Relaxed structures from a DFT study of Si(nPr)Cl3 adsorbed on bare α-MoO3(010)

They can include metastable forms and reference structures, such as a clean host or a free molecule. Learned potentials proposed many of the starting structures, and made any amorphous part.

A slab (C3Cl3H7Mo18O54Si), relaxed in r2SCAN+rVV10 with the first 27 atoms held:
86
Lattice="11.0355 0 0 0 11.7096 0 0 0 27" pbc="T T F"
O 2.753 3.767 5
O 6.432 3.767 5
O 10.111 3.767 5
O 2.753 7.671 5
O 6.432 7.671 5
O 10.111 7.671 5
O 2.753 11.574 5
O 6.432 11.574 5
O 10.111 11.574 5
Mo 2.754 3.602 6.657
Mo 6.432 3.602 6.657
Mo 10.111 3.602 6.657
Mo 2.754 7.505 6.657
Mo 6.432 7.505 6.657
Mo 10.111 7.505 6.657
Mo 2.754 11.409 6.657
Mo 6.432 11.409 6.657
Mo 10.111 11.409 6.657
O 2.754 1.868 6.876
O 6.432 1.868 6.876
O 10.111 1.868 6.876
O 2.754 5.771 6.876
O 6.432 5.771 6.876
O 10.111 5.771 6.876
O 2.754 9.674 6.876
O 6.432 9.674 6.876
O 10.111 9.674 6.876
O 4.592 0.003 7.202
O 0.916 3.897 7.198
O 4.592 3.894 7.194
O 8.272 3.899 7.193
O 0.914 7.803 7.192
O 4.593 7.804 7.188
O 8.272 7.803 7.193
O 0.915 11.708 7.194
O 8.27 11.707 7.189
O 6.433 3.896 9.031
O 10.111 3.896 9.029
O 2.752 7.797 9.027
O 6.436 7.797 9.025
O 10.111 7.799 9.033
O 2.75 11.707 9.028
O 6.432 11.707 9.021
O 10.107 11.704 9.017
O 2.756 3.897 9.055
O 8.272 2.025 9.347
O 0.914 5.931 9.34
O 4.593 5.939 9.307
O 8.273 5.929 9.347
O 0.916 9.829 9.326
O 4.593 9.822 9.303
O 8.27 9.832 9.335
O 0.913 2.025 9.37
O 4.593 2.028 9.411
Mo 0.908 0.287 9.563
Mo 4.591 0.285 9.555
Mo 8.269 0.29 9.563
Mo 0.913 4.197 9.576
Mo 4.598 4.209 9.578
Mo 8.272 4.193 9.57
Mo 0.916 8.096 9.565
Mo 4.595 8.094 9.554
Mo 8.272 8.097 9.565
O 4.597 0.031 11.203
O 0.876 0.088 11.217
O 8.276 0.116 11.22
O 8.275 4.03 11.227
O 0.883 4.053 11.234
O 4.631 4.117 11.237
O 0.922 7.947 11.225
O 8.266 7.941 11.224
O 4.598 7.95 11.216
Cl 2.834 2.078 12.922
H 2.438 10.837 13.122
Cl 6.126 1.952 13.375
H 4.909 10.759 13.492
H 3.487 8.592 13.592
Si 4.324 1.323 14.114
C 2.837 10.593 14.111
H 1.828 8.674 14.188
C 4.244 11.186 14.247
C 2.832 9.084 14.313
H 2.16 11.067 14.83
H 4.672 10.931 15.223
H 3.182 8.82 15.314
Cl 4.071 2.178 15.953

A slab (C3Cl3H7Mo18O54Si), relaxed in r2SCAN+rVV10 with the first 27 atoms held:
86
Lattice="11.0355 0 0 0 11.7096 0 0 0 27" pbc="T T F"
O 2.753 3.767 5
O 6.432 3.767 5
O 10.111 3.767 5
O 2.753 7.671 5
O 6.432 7.671 5
O 10.111 7.671 5
O 2.753 11.574 5
O 6.432 11.574 5
O 10.111 11.574 5
Mo 2.754 3.602 6.657
Mo 6.432 3.602 6.657
Mo 10.111 3.602 6.657
Mo 2.754 7.505 6.657
Mo 6.432 7.505 6.657
Mo 10.111 7.505 6.657
Mo 2.754 11.409 6.657
Mo 6.432 11.409 6.657
Mo 10.111 11.409 6.657
O 2.754 1.868 6.876
O 6.432 1.868 6.876
O 10.111 1.868 6.876
O 2.754 5.771 6.876
O 6.432 5.771 6.876
O 10.111 5.771 6.876
O 2.754 9.674 6.876
O 6.432 9.674 6.876
O 10.111 9.674 6.876
O 4.593 0.003 7.203
O 0.915 3.898 7.195
O 4.593 3.892 7.193
O 8.271 3.897 7.196
O 0.914 7.803 7.193
O 4.593 7.806 7.186
O 8.272 7.803 7.192
O 0.915 11.707 7.192
O 8.271 11.708 7.193
O 2.754 3.895 9.039
O 6.432 3.895 9.047
O 10.111 3.894 9.029
O 2.751 7.797 9.024
O 6.435 7.796 9.024
O 10.111 7.798 9.034
O 2.754 11.706 9.025
O 6.433 11.707 9.022
O 10.112 11.703 9.025
O 0.914 5.928 9.342
O 4.593 5.94 9.29
O 8.272 5.929 9.344
O 0.915 9.83 9.336
O 4.595 9.821 9.305
O 8.269 9.828 9.329
O 0.914 2.024 9.357
O 4.594 2.029 9.421
O 8.273 2.023 9.364
Mo 0.914 0.287 9.568
Mo 4.594 0.285 9.557
Mo 8.273 0.285 9.565
Mo 0.913 4.193 9.572
Mo 4.591 4.213 9.575
Mo 8.273 4.194 9.574
Mo 0.915 8.095 9.565
Mo 4.593 8.092 9.551
Mo 8.27 8.095 9.566
O 4.598 0.025 11.205
O 0.905 0.108 11.224
O 8.281 0.096 11.221
O 0.899 4.039 11.23
O 8.294 4.042 11.233
O 4.58 4.141 11.235
O 0.923 7.937 11.224
O 4.591 7.939 11.212
O 8.261 7.944 11.226
Cl 6.26 2.083 12.977
Cl 2.931 2.122 13.163
H 6.492 10.85 13.367
H 3.991 10.916 13.496
H 5.265 8.689 13.748
Si 4.643 1.464 14.077
C 5.981 10.654 14.314
C 4.608 11.335 14.296
H 6.847 8.676 14.527
C 5.865 9.151 14.534
H 6.607 11.099 15.094
H 4.075 11.147 15.235
H 5.388 8.929 15.491
Cl 4.783 2.407 15.884

A slab (C3Cl3H7Mo18O54Si), relaxed in r2SCAN+rVV10 with the first 27 atoms held:
86
Lattice="11.0355 0 0 0 11.7096 0 0 0 27" pbc="T T F"
O 2.753 3.767 5
O 6.432 3.767 5
O 10.111 3.767 5
O 2.753 7.671 5
O 6.432 7.671 5
O 10.111 7.671 5
O 2.753 11.574 5
O 6.432 11.574 5
O 10.111 11.574 5
Mo 2.754 3.602 6.657
Mo 6.432 3.602 6.657
Mo 10.111 3.602 6.657
Mo 2.754 7.505 6.657
Mo 6.432 7.505 6.657
Mo 10.111 7.505 6.657
Mo 2.754 11.409 6.657
Mo 6.432 11.409 6.657
Mo 10.111 11.409 6.657
O 2.754 1.868 6.876
O 6.432 1.868 6.876
O 10.111 1.868 6.876
O 2.754 5.771 6.876
O 6.432 5.771 6.876
O 10.111 5.771 6.876
O 2.754 9.674 6.876
O 6.432 9.674 6.876
O 10.111 9.674 6.876
O 0.917 0 7.198
O 0.917 3.896 7.197
O 4.592 3.897 7.197
O 8.271 3.898 7.192
O 0.915 7.804 7.19
O 4.593 7.803 7.191
O 8.271 7.803 7.191
O 4.591 11.708 7.198
O 8.271 11.708 7.191
O 6.437 3.897 9.031
O 10.109 3.897 9.015
O 2.756 7.8 9.028
O 6.432 7.799 9.027
O 10.11 7.799 9.025
O 2.753 11.707 9.049
O 6.434 11.707 9.026
O 10.108 11.704 9.01
O 2.752 3.894 9.056
O 0.917 5.935 9.317
O 4.592 5.929 9.334
O 8.271 5.932 9.33
O 0.913 9.828 9.324
O 4.594 9.832 9.34
O 8.271 9.831 9.329
O 0.908 2.024 9.388
O 4.596 2.027 9.367
O 8.273 2.027 9.363
Mo 0.907 0.283 9.569
Mo 4.595 0.289 9.575
Mo 8.273 0.288 9.56
Mo 0.91 4.203 9.562
Mo 4.598 4.196 9.578
Mo 8.274 4.2 9.562
Mo 0.915 8.095 9.56
Mo 4.594 8.097 9.564
Mo 8.272 8.098 9.56
O 0.854 0.068 11.22
O 4.622 0.109 11.23
O 8.291 0.097 11.216
O 0.853 4.076 11.222
O 4.636 4.059 11.236
O 8.294 4.051 11.223
O 0.913 7.938 11.218
O 4.594 7.933 11.222
O 8.273 7.938 11.219
H 10.41 2.404 12.553
Cl 2.673 2.056 12.976
H 7.798 2.18 12.974
H 10.561 0.958 13.54
C 10.525 2.053 13.585
C 8.023 1.913 14.008
H 8.051 0.823 14.07
Si 1.136 2.61 14.218
H 9.286 3.612 14.412
C 9.348 2.521 14.45
Cl 1.212 4.635 14.456
H 7.202 2.267 14.633
H 9.536 2.259 15.496
Cl 1.499 1.753 16.035

A slab (C3Cl3H7Mo18O54Si), relaxed in r2SCAN+rVV10 with the first 27 atoms held:
86
Lattice="11.0355 0 0 0 11.7096 0 0 0 27" pbc="T T F"
O 2.753 3.767 5
O 6.432 3.767 5
O 10.111 3.767 5
O 2.753 7.671 5
O 6.432 7.671 5
O 10.111 7.671 5
O 2.753 11.574 5
O 6.432 11.574 5
O 10.111 11.574 5
Mo 2.754 3.602 6.657
Mo 6.432 3.602 6.657
Mo 10.111 3.602 6.657
Mo 2.754 7.505 6.657
Mo 6.432 7.505 6.657
Mo 10.111 7.505 6.657
Mo 2.754 11.409 6.657
Mo 6.432 11.409 6.657
Mo 10.111 11.409 6.657
O 2.754 1.868 6.876
O 6.432 1.868 6.876
O 10.111 1.868 6.876
O 2.754 5.771 6.876
O 6.432 5.771 6.876
O 10.111 5.771 6.876
O 2.754 9.674 6.876
O 6.432 9.674 6.876
O 10.111 9.674 6.876
O 0.914 3.901 7.193
O 4.593 3.903 7.189
O 8.272 3.901 7.193
O 0.916 7.803 7.196
O 4.592 7.806 7.2
O 8.272 7.803 7.192
O 0.916 11.704 7.194
O 4.592 11.7 7.196
O 8.271 11.706 7.192
O 2.752 3.895 9.023
O 6.435 3.895 9.023
O 10.111 3.896 9.032
O 2.753 7.803 9.036
O 6.435 7.803 9.025
O 10.111 7.803 9.028
O 2.753 11.701 9.041
O 6.432 11.702 9.032
O 10.111 11.704 9.028
O 0.916 2.026 9.328
O 4.592 2.03 9.288
O 8.271 2.025 9.337
O 0.914 5.927 9.345
O 4.593 5.919 9.326
O 8.272 5.929 9.344
O 8.272 9.835 9.349
O 0.914 9.836 9.363
O 4.594 9.836 9.409
Mo 0.911 0.294 9.571
Mo 4.593 0.303 9.56
Mo 8.272 0.291 9.569
Mo 0.916 4.192 9.564
Mo 4.594 4.188 9.553
Mo 8.272 4.194 9.564
Mo 0.914 8.098 9.571
Mo 4.596 8.091 9.572
Mo 8.272 8.099 9.568
O 8.282 0.14 11.228
O 0.888 0.16 11.232
O 4.603 0.217 11.224
O 0.925 4.02 11.222
O 4.594 4.011 11.212
O 8.265 4.026 11.222
O 0.899 7.919 11.227
O 4.612 7.854 11.218
O 8.275 7.931 11.225
Cl 2.891 9.903 12.992
Cl 6.21 9.901 13.276
H 2.519 1.102 13.504
H 5.029 1.117 13.494
H 3.703 3.304 13.804
Si 4.468 10.556 14.129
C 4.468 0.685 14.328
C 3.077 1.322 14.419
C 3.157 2.83 14.623
H 2.162 3.275 14.666
H 2.512 0.865 15.237
H 5.047 0.896 15.234
H 3.676 3.074 15.552
Cl 4.282 9.646 15.949
